Relaxed crystal structures

LaRh3 (P63/mmc), relaxed in r2SCAN:
{"group": "P6_3/mmc", "cell": {"a": 5.318, "c": 17.716}, "sites": [["La", "2c", "1/3", "2/3", 0.25], ["La", "4f", "1/3", "2/3", 0.0429], ["Rh", "2a", 0, 0, 0], ["Rh", "2b", 0, 0, 0.25], ["Rh", "2d", "1/3", "2/3", 0.75], ["Rh", "12k", 0.1665, 0.333, 0.6286]]}

Rh3B (Cmcm), relaxed in r2SCAN:
{"group": "Cmcm", "cell": {"a": 2.79, "b": 8.973, "c": 7.667}, "sites": [["Rh", "4c", 0, 0.0897, 0.25], ["Rh", "8f", 0, 0.3662, 0.0721], ["B", "4c", 0, 0.7713, 0.25]]}

CaRh3 (C2/m), relaxed in r2SCAN:
{"group": "C2/m", "cell": {"a": 9.08, "b": 5.276, "c": 9.162, "beta": 109.83}, "sites": [["Ca", "2a", 0, 0, 0], ["Ca", "4i", 0.1401, 0, 0.419], ["Rh", "2d", 0, 0.5, 0.5], ["Rh", "4i", 0.3444, 0, 0.9988], ["Rh", "4i", 0.414, 0, 0.7478], ["Rh", "8j", 0.1681, 0.2522, 0.7597]]}

WRh3 (P63/mmc), relaxed in r2SCAN:
{"group": "P6_3/mmc", "cell": {"a": 5.465, "c": 4.341}, "sites": [["W", "2c", "1/3", "2/3", 0.25], ["Rh", "6h", 0.833, 0.666, 0.25]]}

Rh3Ir (Pm-3m), relaxed in r2SCAN:
{"group": "Pm-3m", "cell": {"a": 3.81}, "sites": [["Ir", "1a", 0, 0, 0], ["Rh", "3c", 0, 0.5, 0.5]]}

MgRh3 (Imm2), relaxed in r2SCAN:
{"group": "Imm2", "cell": {"a": 2.752, "b": 8.704, "c": 4.715}, "sites": [["Mg", "2a", 0, 0, 0], ["Rh", "2b", 0, 0.5, 0.0129], ["Rh", "4d", 0, 0.246, 0.329]]}

MgRh3 (Pm-3m), relaxed in r2SCAN:
{"group": "Pm-3m", "cell": {"a": 3.844}, "sites": [["Mg", "1a", 0, 0, 0], ["Rh", "3c", 0, 0.5, 0.5]]}

Rh3B (Pnma), relaxed in r2SCAN:
{"group": "Pnma", "cell": {"a": 5.442, "b": 7.344, "c": 4.772}, "sites": [["Rh", "4c", 0.0387, 0.25, 0.8519], ["Rh", "8d", 0.1864, 0.0668, 0.3299], ["B", "4c", 0.8892, 0.25, 0.4344]]}
